Relaxed crystal structures

PdSiS3 (C2/m), relaxed in optB86b-vdW:
{"group": "C2/m", "cell": {"a": 14.03, "b": 3.42, "c": 9.04, "beta": 107.24}, "sites": [["Pd", "4i", 0.1105, 0, 0.4744], ["Si", "4i", 0.4155, 0, 0.1937], ["S", "4i", 0.1269, 0, 0.9601], ["S", "4i", 0.324, 0, 0.3472], ["S", "4i", 0.4248, 0, 0.7105]]}

K2PdS2 (Immm), relaxed in optB86b-vdW:
{"group": "Immm", "cell": {"a": 3.626, "b": 7.045, "c": 9.292}, "sites": [["Pd", "2a", 0, 0, 0], ["S", "4h", 0.5, 0.2198, 0], ["K", "4j", 0.5, 0, 0.3076]]}

K2PdS2 (Immm), relaxed in HSE06+D3:
{"group": "Immm", "cell": {"a": 3.56, "b": 6.969, "c": 9.116}, "sites": [["Pd", "2a", 0, 0, 0], ["S", "4h", 0.5, 0.2206, 0], ["K", "4j", 0.5, 0, 0.3092]]}

Na2PdS2 (Cmc21), relaxed in optB86b-vdW:
{"group": "Cmc2_1", "cell": {"a": 3.562, "b": 10.328, "c": 10.798}, "sites": [["Pd", "4a", 0, 0.1349, 0], ["S", "4a", 0.5, 0.2205, 0.1202], ["S", "4a", 0.5, 0.047, 0.8822], ["Na", "4a", 0, 0.4322, 0.1245], ["Na", "4a", 0, 0.1727, 0.3376]]}

PdSi2S5 (Amm2), relaxed in optB86b-vdW:
{"group": "Amm2", "cell": {"a": 3.39, "b": 15.908, "c": 6.476}, "sites": [["Pd", "2a", 0, 0, 0], ["S", "4e", 0.5, 0.1015, 0.0056], ["Si", "4e", 0.5, 0.113, 0.3366], ["S", "2b", 0.5, 0, 0.5179], ["S", "4d", 0, 0.1886, 0.4348]]}

PdSi2S5 (Amm2), relaxed in optB86b-vdW:
{"group": "Amm2", "cell": {"a": 3.396, "b": 9.57, "c": 11.962}, "sites": [["Pd", "2a", 0, 0, 0], ["S", "4e", 0.5, 0.1675, 0.0042], ["Si", "4e", 0.5, 0.1848, 0.1834], ["S", "2b", 0.5, 0, 0.2852], ["S", "4d", 0, 0.3142, 0.23]]}

PdSi2S5 (Cm), relaxed in optB86b-vdW:
{"group": "Cm", "cell": {"a": 12.811, "b": 3.391, "c": 8.665, "beta": 111.82}, "sites": [["Pd", "2a", 0, 0, 0], ["S", "2a", 0.0609, 0.5, 0.1995], ["S", "2a", 0.9477, 0.5, 0.7984], ["Si", "2a", 0.2298, 0.5, 0.2046], ["Si", "2a", 0.1034, 0.5, 0.7586], ["S", "2a", 0.2568, 0.5, 0.9741], ["S", "2a", 0.3208, 0, 0.3499], ["S", "2a", 0.1072, 0, 0.6034]]}

PdSi2Se5 (Cm), relaxed in optB86b-vdW:
{"group": "Cm", "cell": {"a": 13.4, "b": 3.586, "c": 9.057, "beta": 111.63}, "sites": [["Pd", "2a", 0, 0, 0], ["Se", "2a", 0.0581, 0.5, 0.2001], ["Se", "2a", 0.9434, 0.5, 0.7981], ["Si", "2a", 0.2309, 0.5, 0.203], ["Si", "2a", 0.1015, 0.5, 0.7527], ["Se", "2a", 0.2608, 0.5, 0.9685], ["Se", "2a", 0.3266, 0, 0.3547], ["Se", "2a", 0.1035, 0, 0.5886]]}

PdSi2Se5 (Cm), relaxed in r2SCAN+rVV10:
{"group": "Cm", "cell": {"a": 13.437, "b": 3.563, "c": 9.108, "beta": 111.69}, "sites": [["Pd", "2a", 0, 0, 0], ["Se", "2a", 0.0591, 0.5, 0.1983], ["Se", "2a", 0.9448, 0.5, 0.8], ["Si", "2a", 0.2298, 0.5, 0.2018], ["Si", "2a", 0.1009, 0.5, 0.7558], ["Se", "2a", 0.2578, 0.5, 0.9696], ["Se", "2a", 0.3236, 0, 0.3505], ["Se", "2a", 0.1032, 0, 0.5953]]}

BaPdS2 (Cmcm), relaxed in optB86b-vdW:
{"group": "Cmcm", "cell": {"a": 6.75, "b": 10.625, "c": 5.604}, "sites": [["Pd", "4a", 0, 0, 0], ["S", "8g", 0.2391, 0.098, 0.25], ["Ba", "4c", 0, 0.3502, 0.25]]}

MgPdSi2S6 (C2/m), relaxed in optB86b-vdW:
{"group": "C2/m", "cell": {"a": 13.868, "b": 3.447, "c": 11.587, "beta": 129.63}, "sites": [["Pd", "2a", 0, 0, 0], ["Mg", "2c", 0, 0, 0.5], ["S", "4i", 0.101, 0.5, 0.1782], ["Si", "4i", 0.007, 0.5, 0.2721], ["S", "4i", 0.8772, 0, 0.1916], ["S", "4i", 0.1359, 0.5, 0.5059]]}

PdSi2Se5 (Amm2), relaxed in optB86b-vdW:
{"group": "Amm2", "cell": {"a": 3.579, "b": 16.686, "c": 6.794}, "sites": [["Pd", "2a", 0, 0, 0], ["Se", "4e", 0.5, 0.1017, -0.0017], ["Si", "4e", 0.5, 0.114, 0.3364], ["Se", "2b", 0.5, 0, 0.5259], ["Se", "4d", 0, 0.193, 0.4401]]}

PdSi2Se5 (Pm), relaxed in optB86b-vdW:
{"group": "Pm", "cell": {"a": 6.411, "b": 3.558, "c": 9.239, "beta": 110.57}, "sites": [["Pd", "1a", 0, 0, 0], ["Se", "1b", 0.0339, 0.5, 0.1906], ["Se", "1b", 0.8557, 0.5, 0.7991], ["Si", "1b", 0.3803, 0.5, 0.3907], ["Si", "1b", 0.5004, 0.5, 0.8134], ["Se", "1b", 0.2167, 0.5, 0.5761], ["Se", "1a", 0.6171, 0, 0.3983], ["Se", "1a", 0.4416, 0, 0.9591]]}
